Relaxed point defects in MgHg3S4 (I-42m)

Each is one defect in a periodic cell, named by the atoms that it adds and removes. Nearby atoms may have rearranged, and its site needn't be the most stable one. Unless it was free, the lattice is the bulk crystal's, which may come from another functional.

Mg in place of one S atom (Hg18Mg7S23, charge +4), loosely relaxed in r2SCAN+rVV10:
48
Lattice="2.9149 -8.7446 -5.8259 2.9149 8.7446 -5.8259 8.7446 -2.9149 5.8259" pbc="T T T"
Hg 5.786 -2.955 -8.938
Hg 5.458 3.297 -8.39
Hg 9.083 -0.405 -8.349
S 4.253 -4.33 -7.361
S 7.246 -1.635 -7.279
S 4.293 1.445 -7.287
Hg 6.134 -5.48 -6.327
Hg 5.847 -0.021 -5.91
Mg 8.697 -2.957 -5.827
Mg 8.617 2.797 -5.689
Hg 11.822 -0.388 -5.633
Hg 5.443 5.952 -5.618
S 4.208 -1.479 -4.573
S 7.295 -4.348 -4.369
S 13.12 -4.274 -4.437
S 9.999 -1.483 -4.422
S 7.261 1.359 -4.372
S 4.301 4.152 -4.409
Hg 11.549 -2.86 -2.984
Hg 5.732 -2.372 -2.953
Hg 2.86 0.076 -3.041
Hg 11.608 2.789 -3.037
Hg 8.595 5.729 -3.002
Hg 9.228 -5.956 -2.928
Hg 5.899 2.837 -2.881
Mg 6.054 -5.581 -2.841
Hg 8.745 0.056 -2.775
S 10.176 -10.256 -1.604
S 1.434 -1.491 -1.589
S 7.211 -7.154 -1.48
S 4.51 -4.416 -1.462
S 4.355 1.324 -1.451
S 10.255 -4.38 -1.4
S 10.288 1.418 -1.385
S 7.186 4.393 -1.389
S 7.259 -1.431 -1.34
Mg 11.273 5.426 -0.509
Mg 11.632 -5.884 -0.082
Hg 8.602 -3.098 0.026
Mg 11.61 -0.096 -0.037
Mg 5.751 -0.049 -0.031
Hg 8.74 2.91 -0.015
S 10.233 -7.318 1.288
S 4.323 -1.458 1.334
S 10.164 -1.513 1.263
S 7.264 1.285 1.276
S 7.138 -4.522 1.428
Hg 8.833 -0.088 2.787

Mg in place of one S atom (Hg18Mg7S23, charge -2), loosely relaxed in r2SCAN+rVV10:
48
Lattice="2.9149 -8.7446 -5.8259 2.9149 8.7446 -5.8259 8.7446 -2.9149 5.8259" pbc="T T T"
Hg 5.799 1.678 -9.967
Hg 5.949 -2.998 -8.845
Hg 8.031 0.189 -8.678
S 4.073 -4.094 -7.491
S 4.487 1.67 -7.27
S 7.213 -1.805 -7.02
Hg 5.72 -0.033 -5.954
Mg 8.764 -3.088 -5.713
Mg 2.945 -2.883 -5.718
Hg 5.11 -5.69 -5.577
S 13.062 -4.445 -4.453
S 10.233 -1.53 -4.498
S 7.378 1.452 -4.487
S 4.408 4.25 -4.505
S 4.363 -1.492 -4.294
S 7.583 -4.325 -4.019
Mg 6.029 -6.048 -3.115
Hg 8.825 -0.045 -3.006
Hg 8.323 6.054 -2.976
Hg 11.844 -2.754 -2.905
Hg 5.836 2.711 -2.92
Hg 5.914 -2.786 -2.756
Hg 2.979 0.067 -2.803
Hg 9.307 -5.751 -2.611
S 10.101 -10.253 -1.582
S 4.531 -4.662 -1.608
S 10.292 1.396 -1.471
S 1.396 -1.4 -1.394
S 7.211 4.351 -1.431
S 7.465 -7.037 -1.285
S 7.256 -1.212 -1.306
S 4.273 1.611 -1.318
S 10.454 -4.124 -1.161
Hg 3.026 -3.114 -0.212
Mg 11.368 5.675 -0.208
Mg 11.682 -0.03 -0.06
Mg 5.62 0.075 -0.018
Hg 8.694 2.757 -0.03
Hg 8.982 -8.658 0.121
Mg 5.911 -5.773 0.093
Hg 8.602 -2.889 0.098
S 4.124 -1.355 1.242
S 10.297 -1.405 1.396
S 7.106 1.382 1.407
S 10.417 -7.226 1.588
S 7.126 -4.291 1.567
Hg 8.793 -5.788 2.785
Hg 8.74 -0.045 2.831

Mg in place of one S atom (Hg18Mg7S23, charge -1, atomic moments summing to 0.7 μB), relaxed in r2SCAN+rVV10:
48
Lattice="2.9149 -8.7446 -5.8259 2.9149 8.7446 -5.8259 8.7446 -2.9149 5.8259" pbc="T T T"
Hg 5.771 1.719 -9.891
Hg 5.818 -2.893 -8.644
S 7.4 -1.474 -7.291
S 4.426 1.655 -7.295
S 4.351 -4.367 -7.184
Hg 5.809 0.033 -5.988
Hg 5.71 5.681 -5.933
Mg 2.968 -2.96 -5.753
Mg 8.661 -2.923 -5.796
Mg 8.761 3.015 -5.671
Hg 5.54 -6.252 -5.617
S 10.173 -1.5 -4.492
S 13.037 -4.444 -4.411
S 4.392 -1.489 -4.42
S 7.324 1.505 -4.426
S 4.253 4.299 -4.425
S 7.412 -4.235 -4.165
Hg 5.531 -8.504 -3.387
Mg 5.891 -5.817 -2.987
Hg 8.804 0.021 -2.992
Hg 11.738 -2.772 -2.893
Hg 2.946 0.001 -2.947
Hg 5.767 2.876 -2.947
Hg 8.458 5.934 -2.892
Hg 9.034 -5.74 -2.72
Hg 5.841 -2.658 -2.714
S 10.133 -10.23 -1.527
S 4.479 -4.524 -1.504
S 1.382 -1.359 -1.408
S 4.411 1.389 -1.421
S 10.257 1.42 -1.423
S 7.137 4.385 -1.377
S 7.275 -7.062 -1.315
S 10.417 -4.292 -1.258
S 7.356 -1.277 -1.29
Mg 11.657 -0.036 -0.052
Mg 11.369 5.68 -0.145
Mg 5.758 -0.005 0.022
Hg 8.644 2.807 -0.016
Hg 8.891 -8.659 0.103
Hg 8.698 -2.963 0.105
S 4.282 -1.485 1.244
S 10.263 -1.389 1.412
S 10.396 -7.264 1.543
S 7.147 1.373 1.472
S 7.195 -4.339 1.579
Hg 8.804 -5.874 2.846
Hg 8.795 0.032 2.929

Hg in place of one S atom (Hg19Mg6S23, charge -2), loosely relaxed in r2SCAN+rVV10:
48
Lattice="2.9149 -8.7446 -5.8259 2.9149 8.7446 -5.8259 8.7446 -2.9149 5.8259" pbc="T T T"
Hg 5.875 -2.917 -8.546
Hg 6.313 2.324 -8.133
S 7.502 -1.4 -7.375
S 4.461 -4.401 -7.114
S 4.175 1.374 -6.979
Mg 8.802 -2.84 -5.912
Mg 2.986 -3.034 -5.756
Hg 5.898 -0.243 -5.827
Hg 6.131 -6.333 -5.461
Hg 3.495 -7.197 -5.038
S 7.453 1.442 -4.525
S 4.275 4.386 -4.457
S 13.117 -4.446 -4.431
S 7.472 -4.178 -4.411
S 10.212 -1.511 -4.417
S 4.324 -1.561 -4.343
Hg 5.935 2.959 -3.177
Hg 5.668 -7.821 -3.021
Hg 5.855 -2.992 -2.868
Hg 11.73 -2.905 -2.921
Hg 8.74 -0.04 -2.878
Hg 2.97 0.154 -2.927
Hg 8.72 -5.702 -2.83
S 10.012 -10.247 -1.723
S 1.326 -1.371 -1.617
S 4.699 1.38 -1.624
S 10.268 1.456 -1.463
S 7.244 4.425 -1.486
S 10.379 -4.463 -1.32
S 7.309 -1.464 -1.339
S 7.466 -7.175 -1.194
S 4.462 -4.265 -1.174
Mg 11.078 5.44 -0.546
Mg 5.955 -5.76 0.049
Hg 2.758 -2.734 -0.034
Mg 5.828 -0.041 -0.031
Mg 11.572 0.046 0.034
Hg 8.631 2.818 -0.004
Hg 8.988 -8.793 0.144
Hg 8.813 -3.018 0.075
S 4.101 -1.077 1.351
S 7.148 1.395 1.448
S 7.214 -4.351 1.55
S 10.179 -1.336 1.456
S 10.551 -7.439 1.598
Hg 5.409 -2.712 2.639
Hg 8.861 -5.979 2.652
Hg 8.777 0.163 3.03

Hg in place of one S atom (Hg19Mg6S23, charge -4), relaxed in r2SCAN+rVV10:
48
Lattice="2.9149 -8.7446 -5.8259 2.9149 8.7446 -5.8259 8.7446 -2.9149 5.8259" pbc="T T T"
Hg 7.793 -0.49 -9.703
Hg 5.343 1.935 -9.633
Hg 5.878 -2.701 -8.575
S 4.357 -4.128 -7.202
S 7.459 -1.449 -7.009
S 4.292 1.567 -6.971
Hg 4.95 -6.759 -6.151
Mg 2.944 -8.694 -5.764
Mg 2.967 -2.77 -5.799
Hg 5.928 0.083 -5.768
Mg 8.843 -2.886 -5.699
Mg 2.891 2.989 -5.679
S 7.39 -4.352 -4.5
S 13.083 -4.322 -4.431
S 10.303 -1.451 -4.387
S 7.448 1.649 -4.371
S 4.313 4.482 -4.393
S 4.399 -1.454 -4.342
Hg 5.248 -6.431 -3.282
Hg 8.795 0.011 -2.975
Hg 8.586 -5.808 -2.853
Hg 5.898 -3.044 -2.943
Hg 11.704 2.873 -2.874
Hg 5.773 3.039 -2.939
Hg 11.739 -2.841 -2.753
Hg 3.002 0.032 -2.802
S 10.28 -10.245 -1.434
S 7.237 -7.319 -1.368
S 4.43 -4.431 -1.4
S 10.244 -4.392 -1.399
S 1.381 -1.396 -1.421
S 7.356 -1.434 -1.449
S 4.66 1.396 -1.446
S 10.248 1.413 -1.353
S 7.261 4.486 -1.396
Mg 5.975 -0.031 -0.051
Hg 8.922 -8.534 0.018
Mg 5.931 -5.765 -0.035
Hg 3.087 -2.832 -0.044
Hg 8.809 -2.889 0.084
Hg 8.683 2.918 0.054
S 7.279 -4.413 1.449
S 4.601 -1.351 1.381
S 10.389 -7.047 1.475
S 10.24 -1.343 1.533
S 7.202 1.422 1.456
Hg 5.847 -2.84 2.914
Hg 8.766 0.179 3.044

Hg in place of one S atom (Hg19Mg6S23, charge -1, atomic moments summing to 0.6 μB), relaxed in r2SCAN+rVV10:
48
Lattice="2.9149 -8.7446 -5.8259 2.9149 8.7446 -5.8259 8.7446 -2.9149 5.8259" pbc="T T T"
Hg 5.902 -2.924 -8.563
Hg 6.433 2.42 -8.174
S 7.496 -1.405 -7.363
S 4.438 -4.391 -7.14
S 4.31 1.415 -7.121
Mg 8.787 -2.854 -5.9
Mg 2.97 -3.012 -5.763
Hg 5.895 -0.232 -5.826
Hg 5.644 5.967 -5.793
Hg 6.14 -6.087 -5.509
Hg 3.442 -6.962 -5.213
S 7.39 1.453 -4.476
S 13.164 -4.426 -4.42
S 10.202 -1.512 -4.425
S 4.286 4.325 -4.424
S 7.485 -4.202 -4.339
S 4.329 -1.555 -4.348
Hg 5.594 -7.952 -3.147
Hg 2.929 0.108 -2.953
Hg 5.893 2.909 -3.043
Hg 11.717 -2.904 -2.947
Hg 8.755 -0.03 -2.899
Hg 8.761 -5.802 -2.767
Hg 5.854 -2.946 -2.846
S 10.01 -10.259 -1.713
S 1.349 -1.397 -1.581
S 4.557 1.368 -1.504
S 7.239 4.408 -1.453
S 10.272 1.429 -1.442
S 10.378 -4.435 -1.333
S 7.297 -1.429 -1.337
S 7.37 -7.216 -1.229
S 4.483 -4.259 -1.155
Mg 11.124 5.448 -0.528
Mg 5.83 -0.038 0.01
Mg 11.651 0.007 -0.026
Hg 8.671 2.834 0.021
Hg 8.925 -8.737 0.103
Mg 5.942 -5.786 0.095
Hg 8.77 -3.021 0.052
S 10.227 -1.36 1.391
S 4.1 -1.094 1.371
S 7.18 1.395 1.455
S 10.544 -7.441 1.583
S 7.231 -4.37 1.561
Hg 8.85 -6.007 2.717
Hg 5.428 -2.758 2.66
Hg 8.808 0.078 2.978

Hg in place of one S atom (Hg19Mg6S23, charge -3, atomic moments summing to 0.7 μB), relaxed in r2SCAN+rVV10:
48
Lattice="2.9149 -8.7446 -5.8259 2.9149 8.7446 -5.8259 8.7446 -2.9149 5.8259" pbc="T T T"
Hg 5.51 1.773 -9.563
Hg 8.008 -0.225 -9.359
Hg 5.842 -2.746 -8.68
S 4.332 -4.124 -7.241
S 7.382 -1.495 -7.067
S 4.278 1.568 -7.036
Hg 4.841 -6.749 -6.288
Mg 8.862 -2.874 -5.752
Hg 5.861 0.079 -5.789
Mg 2.975 -2.858 -5.723
Mg 2.866 2.96 -5.704
S 13.103 -4.3 -4.457
S 7.47 -4.239 -4.376
S 10.298 -1.457 -4.39
S 7.441 1.588 -4.407
S 4.306 4.411 -4.386
S 4.387 -1.457 -4.322
Hg 5.49 -6.184 -3.558
Hg 8.821 0.019 -2.952
Hg 5.969 -2.849 -2.851
Hg 5.837 2.977 -2.943
Hg 8.657 -5.784 -2.75
Hg 11.679 -2.881 -2.761
Hg 2.996 0.032 -2.774
S 10.222 -10.232 -1.47
S 4.529 -4.511 -1.503
S 7.27 -7.366 -1.36
S 1.399 -1.437 -1.379
S 10.272 1.434 -1.37
S 4.601 1.454 -1.421
S 7.27 4.475 -1.41
S 10.276 -4.402 -1.29
S 7.369 -1.34 -1.332
Hg 2.993 -3.103 -0.168
Mg 11.663 -11.616 -0.022
Mg 5.962 -5.814 -0.033
Mg 5.867 0.017 -0.004
Hg 8.701 2.896 0.037
Hg 8.952 -8.53 0.084
Hg 8.781 -2.905 0.141
S 4.377 -1.42 1.25
S 7.208 -4.384 1.486
S 10.238 -1.352 1.546
S 7.159 1.462 1.454
S 10.455 -7.183 1.596
Hg 8.787 -5.829 2.875
Hg 5.703 -2.715 2.893
Hg 8.721 0.187 2.997

One Mg vacancy (Hg36Mg11S48, charge -2), relaxed in r2SCAN+rVV10:
95
Lattice="-8.7446 -8.7446 -5.8259 8.7446 -8.7446 -5.8259 5.8297 -5.8297 11.6518" pbc="T T T"
S 1.258 -16.234 -10.391
Hg 0.117 -14.675 -8.841
S -1.521 -15.956 -7.258
S 1.508 -13.186 -7.256
Hg -0.001 -17.479 -5.897
Mg 2.905 -20.391 -5.834
Mg 2.923 -14.572 -5.837
Hg 0.009 -11.675 -5.847
Mg -2.934 -8.748 -5.828
Mg 2.936 -8.743 -5.826
Hg 5.919 -11.563 -5.71
S 7.485 -10.013 -4.565
S 4.334 -19.024 -4.401
S 1.514 -15.982 -4.424
S -1.514 -13.171 -4.417
S 4.33 -13.161 -4.432
S 1.512 -10.153 -4.422
S -4.339 -10.143 -4.42
S -1.525 -7.341 -4.416
S 4.335 -7.343 -4.419
Hg 8.628 -11.552 -2.993
Hg 5.955 -8.826 -3.021
Hg -5.935 -8.643 -3.013
Hg 2.913 -17.509 -2.919
Hg -0.004 -14.584 -2.916
Hg 5.832 -14.57 -2.913
Hg 2.934 -11.659 -2.904
Hg -2.955 -11.647 -2.929
Hg -0.004 -8.742 -2.909
Hg -2.909 -5.789 -2.88
Hg 2.963 -5.838 -2.92
S -1.407 -16.079 -1.391
S 4.422 -16.086 -1.404
S 1.405 -13.062 -1.406
S 7.246 -13.055 -1.409
S -1.402 -10.266 -1.405
S 10.262 -10.261 -1.427
S 4.452 -10.232 -1.428
S -4.441 -7.252 -1.423
S 1.398 -7.22 -1.407
S -1.403 -4.402 -1.401
S 4.394 -4.394 -1.371
Hg 2.796 -2.794 -0.096
Mg 5.827 -17.513 0.005
Hg 2.902 -14.587 0.023
Hg 8.76 -14.567 0.007
Mg -0.012 -11.672 0.02
Mg 5.83 -11.651 -0.007
Hg -2.934 -8.75 0.003
Hg 2.919 -8.747 -0.014
Mg -0.007 -5.804 0.003
Mg 5.827 -5.826 -0.022
S 4.43 -18.916 1.408
S 1.384 -16.077 1.43
S 7.24 -16.094 1.404
S -1.398 -13.055 1.434
S 4.428 -13.055 1.406
S 10.283 -13.078 1.422
S 1.408 -10.248 1.403
S 7.243 -10.246 1.4
S -1.401 -7.239 1.407
S 4.426 -7.226 1.408
S 1.384 -4.393 1.405
Hg 2.915 -17.541 2.893
Hg 8.797 -17.482 2.928
Hg 5.833 -14.586 2.911
Hg 2.879 -11.684 2.944
Hg 8.765 -11.654 2.9
Hg 5.832 -8.737 2.914
Hg 2.884 -5.786 2.886
Hg -0.117 -14.687 3.006
Hg 11.775 -14.477 3.011
Hg -3.014 -11.767 3.019
Hg -0.026 -8.772 2.951
S 4.309 -15.984 4.413
S 10.168 -15.972 4.422
S 1.486 -13.188 4.417
S 7.342 -13.165 4.416
S -1.52 -10.175 4.429
S 10.16 -10.161 4.437
S 4.317 -10.148 4.416
S 1.523 -7.343 4.414
S 4.324 -4.329 4.435
S 13.309 -13.311 4.569
Hg 11.755 -11.758 5.722
Hg 5.831 -11.653 5.847
Mg 8.75 -8.751 5.835
Mg 2.918 -8.743 5.846
Hg -0.091 -11.773 5.937
Hg 5.811 -5.831 5.905
S 1.494 -10.175 7.205
S 7.334 -10.14 7.252
S 4.307 -7.363 7.266
Hg 5.947 -8.657 8.836
S 7.072 -7.082 10.388

One Hg vacancy (Hg35Mg12S48, charge -2), relaxed in r2SCAN+rVV10:
95
Lattice="-8.7446 -8.7446 -5.8259 8.7446 -8.7446 -5.8259 5.8297 -5.8297 11.6518" pbc="T T T"
S 1.392 -16.092 -10.187
Hg -0.113 -14.705 -8.573
S -4.323 -13.163 -7.229
S 1.513 -13.171 -7.236
Mg 2.874 -14.618 -5.791
Hg 0.002 -11.68 -5.817
Hg 5.85 -11.627 -5.762
Mg -2.929 -8.744 -5.815
Mg 8.743 -8.743 -5.785
S 1.38 -16.118 -4.651
S 4.301 -19.005 -4.419
S -1.516 -13.175 -4.418
S 4.309 -13.186 -4.424
S -4.346 -10.114 -4.391
S 1.52 -10.142 -4.427
S 7.35 -10.142 -4.367
S 4.353 -7.359 -4.406
S -1.506 -7.331 -4.425
Hg 2.773 -17.369 -3.059
Hg 0.117 -14.712 -3.079
Hg 5.821 -14.572 -2.881
Hg -2.923 -11.676 -2.936
Hg 2.931 -11.661 -2.888
Hg 0.008 -8.743 -2.911
Hg -2.939 -5.843 -2.888
Hg 2.937 -5.843 -2.926
Hg 8.871 -11.537 -2.774
Hg -5.967 -8.883 -2.777
Hg 5.96 -8.6 -2.79
S -1.389 -16.097 -1.458
S 1.369 -13.102 -1.452
S 4.395 -16.139 -1.436
S 7.226 -13.056 -1.416
S -1.408 -10.257 -1.412
S 4.443 -10.253 -1.423
S -4.444 -7.243 -1.416
S 1.409 -7.227 -1.397
S -1.408 -4.419 -1.403
S 10.117 -10.127 -1.189
S 7.352 -7.363 -1.185
Hg 2.896 -20.362 -0.014
Mg 0.008 -17.493 -0.038
Mg 5.808 -17.508 0
Hg 2.915 -14.58 -0.047
Hg 8.736 -14.547 -0.003
Mg 0.003 -11.685 -0.025
Mg 5.866 -11.622 0.037
Mg 11.612 -11.622 -0.046
Hg 2.962 -8.753 0.002
Hg -2.95 -8.75 -0.001
Mg 5.861 -5.866 -0.04
Mg -0.001 -5.819 0.014
Hg 2.914 -2.919 0.039
S 7.362 -10.133 1.19
S 4.462 -18.934 1.437
S 1.408 -16.094 1.402
S 7.223 -16.089 1.398
S -1.407 -13.079 1.398
S 4.422 -13.073 1.395
S 10.25 -13.056 1.406
S 1.403 -10.271 1.389
S -1.41 -7.241 1.405
S 4.442 -7.239 1.417
S 1.37 -4.403 1.439
Hg 8.627 -11.527 2.773
Hg 5.972 -8.879 2.781
Hg 2.937 -17.512 2.894
Hg 8.735 -17.499 2.919
Hg -0.001 -14.585 2.91
Hg 5.841 -14.562 2.925
Hg 11.65 -14.547 2.9
Hg -2.944 -11.659 2.891
Hg 2.928 -11.661 2.917
Hg -0.004 -8.762 2.909
Hg 2.927 -5.841 2.885
S 4.312 -15.972 4.422
S 10.158 -15.982 4.418
S 1.504 -13.163 4.421
S 13.177 -13.177 4.437
S 7.379 -13.148 4.393
S -1.512 -10.166 4.423
S 10.149 -10.152 4.378
S 4.345 -10.127 4.386
S 1.503 -7.344 4.415
S 4.306 -4.316 4.42
Mg 8.762 -14.557 5.822
Hg 5.835 -11.664 5.794
Mg 2.93 -8.747 5.805
Hg 5.855 -5.866 5.763
Hg -0.041 -11.692 5.884
S 7.349 -10.15 7.225
S 1.523 -10.143 7.217
S 4.324 -7.34 7.227
Hg 5.831 -8.747 8.737
S 7.23 -7.233 10.258
